Relaxed surfaces of Pd3AgTi8Hf4S24 (P-31m)

Miller indices refer to the conventional cell with roughly a = 6.0 Å, c = 24.1 Å. A slab's termination, or an adsorbate's site, needn't be the most stable one. Unless it was free, the lattice is the bulk crystal's, which may come from another functional.

A (0001) slab (1 Ag, 4 Hf, 3 Pd, 24 S and 8 Ti atoms), relaxed in r2SCAN with the first 20 atoms held:
40
Lattice="6.0641 0 0 -3.0321 5.2517 0 0 0 37.7903" pbc="T T F"
S 4.106 0 6.261
S 0.979 1.696 6.261
S -2.053 3.556 6.261
Ti 0 0 7.699
Hf 3.032 1.751 7.712
Hf 0 3.501 7.712
S 1.977 0 9.19
S -0.989 1.712 9.19
S 2.044 3.54 9.19
Pd 0 0 10.786
S 4.081 0 12.376
S 0.992 1.718 12.376
S -2.04 3.534 12.376
Ti 0 0 13.827
Hf 3.032 1.751 13.855
Hf 0 3.501 13.855
S 1.967 0 15.322
S -0.984 1.704 15.322
S 2.048 3.548 15.322
Pd 0 0 16.999
S 4.03 0 18.462
S 1.017 1.761 18.462
S -2.015 3.49 18.462
Ti 3.032 1.751 19.818
Ti 0 3.501 19.818
Ti 0 0 19.875
S 2.041 0 21.248
S -1.021 1.768 21.248
S 2.011 3.484 21.248
Ag 0 0 23.001
S 4.046 0 24.817
S 1.009 1.748 24.817
S -2.023 3.504 24.817
Ti 0 0 26.17
Ti 3.032 1.751 26.218
Ti 0 3.501 26.218
S 2.122 0 27.62
S -1.061 1.837 27.62
S 1.971 3.414 27.62
Pd 0 0 28.695

A (0001) slab (1 Ag, 4 Hf, 3 Pd, 24 S and 8 Ti atoms), relaxed in r2SCAN with the first 20 atoms held:
40
Lattice="6.0641 0 0 -3.0321 5.2517 0 0 0 37.7903" pbc="T T F"
Pd 0 0 6.619
S 2.119 0 7.691
S -1.059 1.835 7.691
S 1.973 3.417 7.691
Ti 0 0 9.149
Ti 3.032 1.751 9.088
Ti 0 3.501 9.088
S 4.025 0 10.494
S 1.019 1.766 10.494
S -2.013 3.486 10.494
Ag 0 0 12.271
S 2.039 0 14.047
S -1.019 1.766 14.047
S 2.013 3.486 14.047
Ti 0 0 15.417
Ti 3.032 1.751 15.474
Ti 0 3.501 15.474
S 4.03 0 16.831
S 1.017 1.762 16.831
S -2.015 3.49 16.831
Pd 0 0 18.292
S 1.968 0 19.967
S -0.984 1.704 19.967
S 2.048 3.548 19.967
Hf 3.032 1.751 21.435
Hf 0 3.501 21.435
Ti 0 0 21.464
S 4.081 0 22.912
S 0.991 1.717 22.912
S -2.041 3.535 22.912
Pd 0 0 24.498
S 1.977 0 26.095
S -0.988 1.712 26.095
S 2.044 3.54 26.095
Ti 0 0 27.586
Hf 3.032 1.751 27.574
Hf 0 3.501 27.574
S 4.107 0 29.024
S 0.979 1.695 29.024
S -2.053 3.556 29.024

A (0001) slab with F added as an adsorbate (1 Ag, 1 F, 4 Hf, 3 Pd, 24 S and 8 Ti atoms), relaxed in r2SCAN with the first 20 atoms held:
41
Lattice="6.0641 0 0 -3.0321 5.2517 0 0 0 37.7903" pbc="T T F"
S 4.106 0 6.261
S 0.979 1.696 6.261
S -2.053 3.556 6.261
Ti 0 0 7.699
Hf 3.032 1.751 7.712
Hf 0 3.501 7.712
S 1.977 0 9.19
S -0.989 1.712 9.19
S 2.044 3.54 9.19
Pd 0 0 10.786
S 4.081 0 12.376
S 0.992 1.718 12.376
S -2.04 3.534 12.376
Ti 0 0 13.827
Hf 3.032 1.751 13.855
Hf 0 3.501 13.855
S 1.967 0 15.322
S -0.984 1.704 15.322
S 2.048 3.548 15.322
Pd 0 0 16.999
S 1.016 1.76 18.46
S 4.048 3.489 18.459
S 0.997 5.25 18.46
Ti 3.032 1.749 19.817
Ti -0.002 3.5 19.817
Ti 3.031 5.251 19.876
S 5.044 1.765 21.245
S 2.011 3.483 21.244
S -0.993 5.25 21.245
Ag 3.033 5.241 23.01
S 1.011 1.728 24.82
S 4.037 3.479 24.799
S 1.014 5.224 24.799
Ti 3.037 1.687 26.195
Ti -0.038 3.461 26.196
Ti 3.026 5.217 26.225
S 4.993 1.767 27.577
S 2.01 3.458 27.617
S -0.945 5.196 27.576
Pd 2.997 5.162 28.839
F 0.691 1.16 30.133

A (0001) slab with F added as an adsorbate (1 Ag, 1 F, 4 Hf, 3 Pd, 24 S and 8 Ti atoms), relaxed in r2SCAN with the first 20 atoms held:
41
Lattice="6.0641 0 0 -3.0321 5.2517 0 0 0 37.7903" pbc="T T F"
S 4.106 0 6.261
S 0.979 1.696 6.261
S -2.053 3.556 6.261
Ti 0 0 7.699
Hf 3.032 1.751 7.712
Hf 0 3.501 7.712
S 1.977 0 9.19
S -0.989 1.712 9.19
S 2.044 3.54 9.19
Pd 0 0 10.786
S 4.081 0 12.376
S 0.992 1.718 12.376
S -2.04 3.534 12.376
Ti 0 0 13.827
Hf 3.032 1.751 13.855
Hf 0 3.501 13.855
S 1.967 0 15.322
S -0.984 1.704 15.322
S 2.048 3.548 15.322
Pd 0 0 16.999
S 4.029 0 18.458
S 1.016 1.764 18.457
S 4.049 3.488 18.457
Ti 3.031 1.751 19.818
Ti -0.001 3.501 19.818
Ti 6.063 0 19.872
S 2.037 0 21.242
S -1.02 1.766 21.24
S 2.012 3.486 21.24
Ag 0.011 0 23.016
S 4.052 0 24.798
S 1.034 1.76 24.804
S -1.998 3.491 24.804
Ti 0.009 0 26.199
Ti 3.047 1.75 26.214
Ti 0.015 3.502 26.214
S 2.083 0 27.585
S -1.014 1.781 27.59
S 2.018 3.47 27.59
Pd 6.06 0 28.805
F 0.29 0 30.722

A (0001) slab with F added as an adsorbate (1 Ag, 1 F, 4 Hf, 3 Pd, 24 S and 8 Ti atoms), relaxed in r2SCAN with the first 20 atoms held:
41
Lattice="6.0641 0 0 -3.0321 5.2517 0 0 0 37.7903" pbc="T T F"
S 4.106 0 6.261
S 0.979 1.696 6.261
S -2.053 3.556 6.261
Ti 0 0 7.699
Hf 3.032 1.751 7.712
Hf 0 3.501 7.712
S 1.977 0 9.19
S -0.989 1.712 9.19
S 2.044 3.54 9.19
Pd 0 0 10.786
S 4.081 0 12.376
S 0.992 1.718 12.376
S -2.04 3.534 12.376
Ti 0 0 13.827
Hf 3.032 1.751 13.855
Hf 0 3.501 13.855
S 1.967 0 15.322
S -0.984 1.704 15.322
S 2.048 3.548 15.322
Pd 0 0 16.999
S 1.017 1.764 18.458
S -2.013 3.489 18.458
S 0.995 5.25 18.458
Ti 3.032 1.751 19.818
Ti 0 3.501 19.826
Ti 0 0 19.873
S 2.034 0.002 21.24
S 5.045 1.761 21.24
S 2.016 3.489 21.24
Ag 0 0 23.033
S 0.981 1.735 24.817
S -2.02 3.535 24.817
S 1.039 5.233 24.817
Ti 0 0 26.002
Ti 0 3.501 25.957
S -0.978 1.901 27.664
S 1.875 3.455 27.664
S -0.897 5.148 27.664
Pd 0 0 28.62
Ti 3.032 1.751 28.61
F 3.032 1.751 30.385
